Relaxed structures from a DFT study of N on O's site in a stack of monoclinic HfO2(001) between TiN(111) electrodes

They can include metastable forms and reference structures, such as a clean host or a free molecule. Learned potentials proposed many of the starting structures, and made any amorphous part.

A periodic cell (Hf72N61O143Ti80, net moment 0.5 μB), relaxed in r2SCAN:
356
Lattice="15.3412 0 0 0 10.3626 0 -0.6477 1.15 25.4566" pbc="T T T"
Ti 14.105 2.764 -0.003
Ti 4.861 7.954 0.014
Ti 9.412 0.076 0.135
Ti 0.287 0.208 0.076
Ti 6.445 0.167 0.074
Ti 1.746 2.711 0.106
Ti 4.884 2.692 0.056
Ti 7.955 2.772 0.09
Ti 9.413 5.321 0.109
Ti 0.246 5.393 0.096
Ti 1.745 7.929 0.118
Ti 7.903 7.941 0.066
N 1.856 0.988 1.137
N 11.033 1.008 1.131
N 14.079 1.041 1.132
N 3.342 3.588 1.133
N 6.402 3.62 1.137
N 12.552 3.636 1.12
N 1.837 6.173 1.11
N 4.855 6.184 1.121
N 11.024 6.187 1.103
N 14.041 6.227 1.133
N 0.233 8.799 1.142
N 12.531 8.814 1.103
N 4.858 0.995 1.152
N 7.937 1.021 1.224
N 0.263 3.607 1.151
N 9.496 3.585 1.169
N 7.929 6.196 1.173
N 9.476 8.736 1.181
N 3.329 8.765 1.156
N 6.411 8.765 1.169
Ti 3.341 1.832 2.327
Ti 12.559 1.864 2.292
Ti 1.821 4.48 2.34
Ti 4.865 4.453 2.296
Ti 11.035 4.465 2.31
Ti 14.055 4.466 2.302
Ti 3.336 7.017 2.303
Ti 12.541 7.039 2.269
Ti 9.472 7.071 2.342
Ti 1.817 9.646 2.339
Ti 4.872 9.637 2.331
Ti 14.058 9.649 2.3
Ti 11.018 9.65 2.335
Ti 0.281 1.869 2.373
Ti 6.422 1.882 2.379
Ti 9.459 1.898 2.375
Ti 7.922 4.469 2.365
Ti 6.413 7.028 2.359
Ti 0.254 7.072 2.357
Ti 7.943 9.63 2.393
N 12.535 0.16 3.56
N 1.807 2.717 3.591
N 4.866 2.729 3.579
N 7.947 2.746 3.614
N 11.02 2.746 3.584
N 14.065 2.743 3.561
N 0.271 5.317 3.571
N 3.339 5.316 3.57
N 6.395 5.32 3.583
N 9.481 5.321 3.596
N 12.539 5.341 3.551
N 1.798 7.898 3.591
N 4.869 7.903 3.576
N 7.942 7.905 3.606
N 11.01 7.921 3.574
N 14.059 7.927 3.555
N 0.262 10.494 3.577
N 3.331 10.496 3.583
N 6.4 10.505 3.594
N 9.489 10.508 3.608
Ti 1.784 0.982 4.844
Ti 4.854 0.985 4.821
Ti 7.942 1.019 4.834
Ti 14.08 1.017 4.807
Ti 0.268 3.602 4.805
Ti 3.325 3.573 4.806
Ti 6.412 3.595 4.822
Ti 12.54 3.601 4.818
Ti 1.803 6.165 4.822
Ti 4.847 6.165 4.81
Ti 7.935 6.202 4.825
Ti 10.998 6.209 4.833
Ti 14.11 6.179 4.783
Ti 0.262 8.786 4.814
Ti 3.318 8.753 4.817
Ti 6.411 8.78 4.827
Ti 12.533 8.779 4.795
Ti 11.015 1.029 4.85
Ti 9.472 3.597 4.868
Ti 9.467 8.775 4.864
N 0.267 1.835 6.011
N 3.337 1.84 6.022
N 6.401 1.851 6.015
N 9.496 1.877 6.026
N 1.814 4.426 6.015
N 4.852 4.48 5.991
N 11.014 4.471 6.035
N 14.085 4.457 5.982
N 0.27 7.009 6.038
N 3.333 7.022 6.019
N 6.396 7.03 6.01
N 9.483 7.046 6.011
N 12.519 7.071 5.982
N 1.809 9.6 6.022
N 14.087 9.649 5.98
N 4.844 9.659 5.994
N 11 9.653 6.045
N 12.513 1.904 6.054
N 7.928 4.46 6.051
N 7.925 9.629 6.053
Ti 1.793 2.686 7.14
Ti 14.104 2.714 7.079
Ti 4.903 2.769 7.067
Ti 0.26 5.223 7.137
Ti 6.4 5.282 7.123
Ti 12.619 5.343 7.058
Ti 9.477 5.37 7.128
Ti 1.798 7.875 7.127
Ti 4.898 7.94 7.062
Ti 13.978 7.923 7.093
Ti 0.273 10.437 7.147
Ti 6.396 10.464 7.114
Ti 9.44 10.547 7.132
Ti 12.603 10.468 7.097
Ti 7.928 2.697 7.194
Ti 3.347 5.29 7.178
Ti 7.935 7.854 7.171
Ti 11.054 7.99 7.246
Ti 3.343 10.47 7.179
Ti 11.023 2.806 7.263
O 13.993 1.076 8.415
O 3.348 3.439 8.386
O 14.013 6.164 8.402
O 3.346 8.602 8.392
N 12.701 8.755 8.354
O 0.409 3.54 8.537
O 6.264 3.542 8.459
O 6.276 8.718 8.453
O 7.926 0.875 8.555
O 7.958 6.101 8.575
O 0.428 8.701 8.573
O 11.184 2.907 9.285
Hf 4.193 1.774 9.631
Hf 4.217 6.956 9.636
Hf 9.505 1.907 9.682
Hf 9.5 7.077 9.667
Hf 2.145 4.547 9.79
Hf 14.912 7.259 9.843
Hf 2.141 9.698 9.806
Hf 15.028 2.083 9.855
Hf 7.276 4.529 9.94
Hf 12.234 4.506 9.863
Hf 7.239 9.726 9.939
Hf 12.285 9.733 10.052
O 5.574 0.512 10.331
O 5.594 5.691 10.324
O 0.555 5.636 10.447
O 10.669 5.648 10.434
O 10.612 10.784 10.441
O 0.548 10.764 10.474
O 13.764 3.401 10.816
O 8.728 3.358 10.941
O 8.686 8.528 10.911
O 3.524 3.33 10.97
O 3.53 8.505 10.974
O 13.775 8.569 10.985
O 3.134 0.726 11.188
O 8.264 0.777 11.25
O 13.48 0.813 11.206
O 3.145 5.907 11.187
O 13.469 6.007 11.189
O 8.281 5.953 11.257
O 0.974 3.236 11.396
O 0.99 8.419 11.425
O 6.295 3.557 11.592
O 6.282 8.745 11.608
O 11.346 8.666 11.63
O 11.448 3.643 11.827
Hf 4.712 4.789 12.128
Hf 14.916 4.788 12.12
Hf 4.699 9.974 12.139
Hf 9.83 4.825 12.223
Hf 9.792 9.994 12.199
Hf 14.956 9.955 12.177
Hf 2.431 2.232 12.544
Hf 2.42 7.399 12.547
Hf 7.544 2.249 12.573
Hf 12.661 2.241 12.562
Hf 7.537 7.42 12.565
Hf 12.675 7.399 12.576
O 0.891 0.923 13.01
O 5.943 1.013 12.95
O 11.073 0.998 12.974
O 0.866 6.086 13.002
O 5.943 6.188 12.952
O 11.057 6.225 12.994
O 4.021 3.326 13.522
O 14.247 3.295 13.486
O 4.009 8.508 13.53
O 14.251 8.468 13.548
O 9.13 3.313 13.562
O 9.12 8.491 13.55
O 13.827 0.642 13.82
O 3.569 0.691 13.785
O 8.683 0.675 13.817
O 13.798 5.832 13.807
O 3.571 5.868 13.788
O 8.686 5.863 13.836
O 1.602 3.055 14.274
O 1.597 8.223 14.284
O 6.74 3.011 14.353
O 6.738 8.185 14.357
O 11.893 8.152 14.412
O 11.929 2.909 14.458
Hf 0.011 1.765 14.771
Hf 5.119 1.779 14.769
Hf 10.244 1.764 14.8
Hf 0.002 6.942 14.775
Hf 5.118 6.959 14.774
Hf 10.241 6.959 14.806
Hf 2.89 4.387 15.18
Hf 8.012 4.377 15.211
Hf 13.127 4.367 15.213
Hf 2.888 9.564 15.183
Hf 8.004 9.555 15.209
Hf 13.137 9.551 15.225
O 11.453 5.508 15.552
O 1.273 5.594 15.588
O 6.366 5.571 15.575
O 6.366 10.747 15.569
O 11.454 10.682 15.553
O 1.263 10.764 15.584
O 4.449 3.267 16.139
O 14.696 3.262 16.14
O 4.449 8.446 16.143
O 9.582 3.264 16.172
O 9.578 8.448 16.18
O 14.702 8.437 16.174
O 4.003 5.908 16.426
O 9.111 5.915 16.437
O 14.232 5.918 16.433
O 4 11.09 16.407
O 9.109 11.093 16.411
O 14.238 11.097 16.437
O 2.095 3.622 16.986
O 7.2 3.607 17
O 2.102 8.805 17.003
O 7.208 8.789 17.016
O 12.389 3.699 17.107
O 12.38 8.865 17.102
Hf 0.46 4.821 17.408
Hf 5.563 4.801 17.403
Hf 10.681 4.811 17.416
Hf 0.456 9.993 17.419
Hf 5.556 9.977 17.396
Hf 10.671 9.979 17.404
Hf 3.324 2.216 17.808
Hf 8.45 2.214 17.819
Hf 13.586 2.216 17.838
Hf 3.324 7.392 17.826
Hf 8.456 7.395 17.844
Hf 13.582 7.399 17.86
O 11.872 1.104 18.118
O 11.865 6.307 18.133
O 6.82 0.988 18.218
O 1.675 1.051 18.173
O 1.684 6.219 18.198
O 6.821 6.178 18.23
O -0.199 3.337 18.77
O 4.89 3.322 18.762
O 10.009 3.311 18.777
O -0.197 8.518 18.811
O 4.89 8.501 18.768
O 10.011 8.504 18.805
O 9.549 5.845 19.041
O 4.443 11.044 19.023
O 9.528 11.015 19.005
O 4.45 5.865 19.063
O 14.678 5.863 19.059
O 14.674 11.031 19.064
O 2.539 2.953 19.633
O 7.626 2.978 19.605
O 12.865 2.833 19.748
O 2.537 8.121 19.659
O 7.639 8.147 19.654
O 12.846 8.04 19.776
Hf 11.147 1.721 19.995
Hf 6.015 1.759 20.02
Hf 6.031 6.93 20.047
Hf 11.133 6.927 20.035
Hf 0.887 1.783 20.057
Hf 0.878 6.966 20.078
Hf 3.728 4.382 20.431
Hf 8.905 4.352 20.441
Hf 14.021 4.376 20.448
Hf 3.734 9.569 20.414
Hf 8.875 9.586 20.45
Hf 14.028 9.561 20.489
O 12.322 5.468 20.685
O 12.325 10.623 20.72
O 2.106 5.562 20.817
O 2.111 10.735 20.781
O 7.29 5.585 20.952
O 7.246 10.765 20.966
O 10.551 3.293 21.32
O 0.207 3.229 21.414
O 5.296 3.228 21.372
O 5.318 8.42 21.372
O 10.455 8.46 21.408
O 0.195 8.397 21.485
O 9.949 11.065 21.55
O 4.871 11.057 21.631
O 4.916 5.835 21.712
O -0.265 5.858 21.711
O 9.952 5.878 21.657
O -0.26 11.044 21.696
O 8.103 3.463 22.167
O 2.932 3.655 22.233
O 7.997 8.71 22.294
O 2.991 8.874 22.263
O 13.267 3.836 22.369
O 13.277 9.063 22.503
Hf 6.436 4.591 22.622
Hf 1.274 4.75 22.722
Hf 11.528 4.776 22.684
Hf 1.321 9.944 22.744
Hf 6.315 9.86 22.662
Hf 11.454 9.928 22.701
Hf 14.042 2.036 22.86
Hf 4.035 2.143 22.943
Hf 9.684 2.297 22.945
Hf 4.105 7.322 22.928
Hf 14.082 7.256 22.916
Hf 9.398 7.451 22.94
O 12.106 1.475 23.108
O 12.172 6.62 23.173
O 2.268 1.253 23.332
O 2.48 6.271 23.319
O 5.676 3.113 24.066
O 5.723 8.299 24.087
O -0.118 3.063 24.188
O 7.362 5.627 24.151
O 4.54 10.788 24.226
O 7.26 10.78 24.237
O 10.123 10.925 24.236
O 8.722 2.954 24.543
Ti 11.932 1.298 25.25
Ti 2.656 6.404 25.331
Ti 11.922 6.496 25.27
Ti 2.684 1.194 25.357
Ti 10.388 3.89 25.422
Ti 10.344 9.098 25.408
Ti 13.434 9.124 25.403
Ti 5.779 6.513 25.452

A periodic cell (Hf72N61O143Ti80, net moment 0.4 μB), relaxed in r2SCAN:
356
Lattice="15.3412 0 0 0 10.3626 0 -0.6477 1.15 25.4566" pbc="T T T"
Ti 4.873 7.954 0.014
Ti 9.419 0.074 0.134
Ti 0.297 0.207 0.073
Ti 6.455 0.159 0.073
Ti 1.76 2.709 0.103
Ti 4.89 2.691 0.054
Ti 7.962 2.776 0.087
Ti 9.423 5.321 0.108
Ti 0.258 5.39 0.095
Ti 1.753 7.928 0.109
Ti 7.915 7.941 0.061
N 1.866 0.988 1.132
N 4.867 0.995 1.147
N 11.044 1.006 1.126
N 14.092 1.041 1.127
N 0.273 3.607 1.148
N 3.353 3.587 1.132
N 6.413 3.62 1.134
N 12.564 3.636 1.115
N 1.851 6.172 1.105
N 4.862 6.182 1.119
N 11.035 6.186 1.098
N 14.054 6.228 1.127
N 0.244 8.798 1.137
N 12.543 8.815 1.098
N 7.944 1.02 1.221
N 9.502 3.582 1.166
N 7.937 6.195 1.169
N 9.486 8.733 1.179
N 3.339 8.761 1.153
N 6.42 8.764 1.166
Ti 3.35 1.833 2.33
Ti 12.57 1.865 2.284
Ti 4.877 4.449 2.289
Ti 1.835 4.477 2.329
Ti 11.045 4.46 2.3
Ti 14.064 4.471 2.303
Ti 3.343 7.016 2.305
Ti 12.553 7.041 2.263
Ti 9.481 7.068 2.342
Ti 1.829 9.647 2.332
Ti 4.882 9.638 2.331
Ti 11.034 9.647 2.326
Ti 14.068 9.649 2.294
Ti 0.288 1.873 2.375
Ti 6.432 1.885 2.373
Ti 9.47 1.894 2.371
Ti 7.934 4.47 2.366
Ti 6.421 7.029 2.352
Ti 0.27 7.07 2.35
Ti 7.948 9.624 2.39
N 12.552 5.341 3.545
N 14.071 7.927 3.55
N 1.82 2.718 3.586
N 4.875 2.729 3.577
N 7.953 2.737 3.61
N 11.033 2.743 3.573
N 14.08 2.745 3.557
N 0.28 5.317 3.57
N 3.348 5.321 3.573
N 6.407 5.317 3.579
N 9.492 5.316 3.588
N 1.813 7.9 3.584
N 4.88 7.903 3.572
N 7.955 7.902 3.604
N 11.026 7.922 3.568
N 0.274 10.498 3.576
N 3.341 10.497 3.581
N 6.414 10.505 3.594
N 9.5 10.502 3.601
N 12.549 10.519 3.554
Ti 1.797 0.984 4.844
Ti 4.868 0.981 4.82
Ti 7.957 1.014 4.84
Ti 11.028 1.021 4.831
Ti 14.088 1.024 4.804
Ti 0.293 3.599 4.796
Ti 3.335 3.578 4.799
Ti 6.421 3.583 4.82
Ti 12.558 3.597 4.807
Ti 1.79 6.17 4.834
Ti 4.878 6.167 4.809
Ti 7.946 6.201 4.828
Ti 11.018 6.192 4.796
Ti 14.114 6.195 4.792
Ti 0.281 8.788 4.795
Ti 3.339 8.76 4.813
Ti 6.417 8.773 4.821
Ti 12.546 8.78 4.808
Ti 9.466 3.597 4.851
Ti 9.492 8.782 4.858
N 0.279 1.841 6.016
N 3.349 1.847 6.021
N 6.416 1.847 6.019
N 9.498 1.853 6.017
N 12.529 1.912 6.024
N 1.821 4.423 6.012
N 7.936 4.439 6.043
N 11.025 4.443 6.006
N 4.862 4.479 5.993
N 14.093 4.471 5.994
N 0.285 7.024 6.007
N 3.349 7.028 6.015
N 6.405 7.03 6
N 9.514 7.048 6.009
N 12.547 7.088 5.982
N 1.82 9.607 6.019
N 11.03 9.645 6.019
N 14.093 9.64 6.001
N 4.86 9.659 5.994
N 7.952 9.624 6.052
Ti 1.804 2.709 7.131
Ti 14.097 2.725 7.069
Ti 4.919 2.77 7.068
Ti 0.275 5.257 7.14
Ti 6.42 5.286 7.114
Ti 9.522 5.373 7.133
Ti 12.543 5.414 7.089
Ti 1.803 7.886 7.126
Ti 4.921 7.943 7.061
Ti 14.104 7.872 7.084
Ti 0.267 10.436 7.141
Ti 6.42 10.46 7.111
Ti 12.602 10.514 7.067
Ti 7.95 2.694 7.193
Ti 11.006 2.757 7.215
Ti 3.348 5.296 7.174
Ti 7.927 7.834 7.155
Ti 11.059 7.924 7.241
Ti 3.358 10.477 7.181
Ti 9.511 10.506 7.154
N 11.07 6.002 8.345
O 14.002 1.08 8.396
O 3.363 3.431 8.387
O 6.288 3.551 8.45
O 14.082 6.225 8.379
O 3.369 8.607 8.383
O 6.307 8.717 8.45
O 0.427 3.511 8.543
O 0.44 8.695 8.546
O 7.963 0.857 8.559
O 8.003 6.137 8.558
O 11.13 3.02 9.212
Hf 4.226 1.777 9.637
Hf 4.221 6.953 9.634
Hf 9.692 7.031 9.648
Hf 9.53 1.91 9.681
Hf 2.141 4.526 9.79
Hf 12.052 9.492 9.82
Hf 2.143 9.71 9.789
Hf 14.941 2.09 9.896
Hf 7.306 4.555 9.935
Hf 12.135 4.61 9.898
Hf 14.955 7.296 9.896
Hf 7.267 9.706 9.946
O 5.601 0.507 10.329
O 5.61 5.7 10.317
O 0.575 5.622 10.442
O 0.569 10.789 10.444
O 10.693 10.802 10.448
O 13.73 3.521 10.772
O 10.815 5.839 10.806
O 13.7 8.669 10.8
O 8.732 3.358 10.941
O 8.699 8.511 10.907
O 3.512 3.32 10.966
O 3.508 8.502 10.967
O 3.149 0.722 11.172
O 8.3 0.773 11.243
O 13.576 0.966 11.239
O 3.156 5.901 11.175
O 13.534 6.091 11.201
O 8.312 5.931 11.269
O 0.952 3.217 11.382
O 0.942 8.39 11.375
O 6.295 3.552 11.572
O 11.3 8.624 11.643
O 6.278 8.732 11.595
O 11.389 3.603 11.776
Hf 4.718 4.784 12.122
Hf 14.912 4.787 12.111
Hf 4.701 9.965 12.132
Hf 14.889 9.985 12.12
Hf 9.804 9.98 12.204
Hf 9.815 4.832 12.299
Hf 2.408 2.215 12.534
Hf 2.406 7.395 12.533
Hf 7.553 7.419 12.546
Hf 7.54 2.242 12.565
Hf 12.63 2.252 12.553
Hf 12.599 7.37 12.578
O 5.941 1.006 12.944
O 5.948 6.181 12.946
O 0.871 0.901 12.995
O 11.069 0.99 12.996
O 0.871 6.082 12.994
O 11.113 6.116 13.19
O 4.004 3.323 13.511
O 14.227 3.283 13.468
O 3.998 8.504 13.517
O 14.198 8.45 13.462
O 9.106 3.294 13.589
O 9.119 8.483 13.56
O 13.806 0.629 13.825
O 3.56 0.687 13.772
O 8.674 0.666 13.819
O 13.805 5.815 13.817
O 3.565 5.872 13.776
O 8.674 5.867 13.867
O 6.718 3.017 14.339
O 1.584 3.051 14.256
O 1.574 8.236 14.251
O 6.729 8.191 14.338
O 11.859 8.169 14.421
O 11.891 2.943 14.458
Hf -0.012 1.76 14.753
Hf 5.104 1.78 14.76
Hf 10.228 1.762 14.811
Hf -0.014 6.944 14.752
Hf 5.115 6.962 14.76
Hf 10.23 6.949 14.865
Hf 2.872 4.387 15.164
Hf 7.989 4.367 15.227
Hf 13.106 4.374 15.222
Hf 2.869 9.564 15.167
Hf 7.991 9.552 15.207
Hf 13.113 9.551 15.209
O 11.468 5.54 15.647
O 1.258 5.601 15.578
O 6.356 5.576 15.581
O 11.447 10.696 15.573
O 1.254 10.771 15.576
O 6.355 10.751 15.566
O 4.433 3.269 16.129
O 14.677 3.265 16.128
O 4.434 8.448 16.13
O 14.681 8.445 16.136
O 9.568 3.268 16.191
O 9.559 8.46 16.206
O 3.989 5.909 16.417
O 14.226 5.926 16.439
O 3.985 11.091 16.397
O 9.095 11.095 16.419
O 14.227 11.1 16.435
O 9.097 5.911 16.465
O 2.078 3.62 16.969
O 7.175 3.596 17.002
O 2.081 8.795 16.98
O 7.185 8.78 17.011
O 12.377 3.689 17.126
O 12.365 8.86 17.105
Hf 0.447 4.822 17.399
Hf 5.544 4.805 17.4
Hf 10.674 4.811 17.449
Hf 0.442 9.994 17.403
Hf 5.541 9.978 17.388
Hf 10.66 9.98 17.414
Hf 3.308 2.217 17.796
Hf 8.439 2.212 17.826
Hf 13.577 2.212 17.837
Hf 3.309 7.394 17.812
Hf 8.44 7.401 17.857
Hf 13.566 7.398 17.856
O 11.865 1.1 18.132
O 1.665 1.046 18.168
O 6.809 0.983 18.221
O 1.675 6.214 18.194
O 6.809 6.173 18.237
O 11.861 6.303 18.169
O -0.209 3.336 18.764
O 4.873 3.322 18.757
O 9.996 3.302 18.797
O -0.212 8.515 18.794
O 4.876 8.5 18.761
O 10 8.504 18.821
O 4.428 11.045 19.015
O 9.515 11.015 19.012
O 9.539 5.847 19.061
O 4.435 5.866 19.058
O 14.669 5.86 19.06
O 14.666 11.027 19.062
O 2.523 2.959 19.622
O 7.609 2.984 19.608
O 2.52 8.13 19.643
O 7.621 8.154 19.659
O 12.862 2.826 19.761
O 12.842 8.038 19.789
Hf 11.141 1.72 20.002
Hf 0.876 1.784 20.049
Hf 6 1.761 20.015
Hf 6.015 6.931 20.046
Hf 11.127 6.929 20.052
Hf 0.869 6.966 20.068
Hf 3.716 4.383 20.423
Hf 8.893 4.351 20.45
Hf 14.013 4.377 20.447
Hf 3.722 9.57 20.405
Hf 8.861 9.589 20.458
Hf 14.021 9.562 20.484
O 12.312 5.463 20.697
O 12.314 10.614 20.725
O 2.101 5.57 20.817
O 2.104 10.741 20.78
O 7.282 5.591 20.957
O 7.235 10.774 20.972
O 10.546 3.294 21.33
O 0.201 3.231 21.41
O 5.287 3.235 21.369
O 5.306 8.428 21.369
O 10.441 8.461 21.422
O 0.189 8.4 21.475
O 4.856 11.064 21.623
O 9.942 11.066 21.554
O 4.905 5.84 21.707
O -0.269 5.86 21.707
O 9.944 5.878 21.673
O -0.266 11.046 21.692
O 8.094 3.464 22.174
O 2.921 3.655 22.226
O 7.979 8.717 22.298
O 2.978 8.871 22.254
O 13.268 3.84 22.38
O 13.278 9.066 22.514
Hf 6.425 4.598 22.622
Hf 1.269 4.756 22.717
Hf 11.525 4.777 22.689
Hf 6.296 9.871 22.665
Hf 11.452 9.926 22.703
Hf 1.315 9.95 22.737
Hf 14.045 2.04 22.858
Hf 4.032 2.15 22.938
Hf 9.675 2.296 22.943
Hf 4.099 7.327 22.926
Hf 14.088 7.259 22.913
Hf 9.372 7.451 22.942
O 12.114 1.469 23.109
O 12.189 6.611 23.177
O 2.271 1.252 23.333
O 2.478 6.272 23.321
O 5.676 3.114 24.063
O 7.368 5.63 24.146
O 5.724 8.298 24.085
O -0.107 3.061 24.186
O 4.554 10.787 24.213
O 7.267 10.782 24.234
O 10.128 10.925 24.235
O 8.726 2.952 24.546
Ti 11.941 1.299 25.246
Ti 2.668 6.404 25.333
Ti 11.935 6.493 25.268
Ti 2.695 1.189 25.352
Ti 10.393 3.888 25.422
Ti 13.472 3.915 25.447
Ti 5.789 6.51 25.448
Ti 10.351 9.095 25.407
Ti 13.441 9.124 25.397
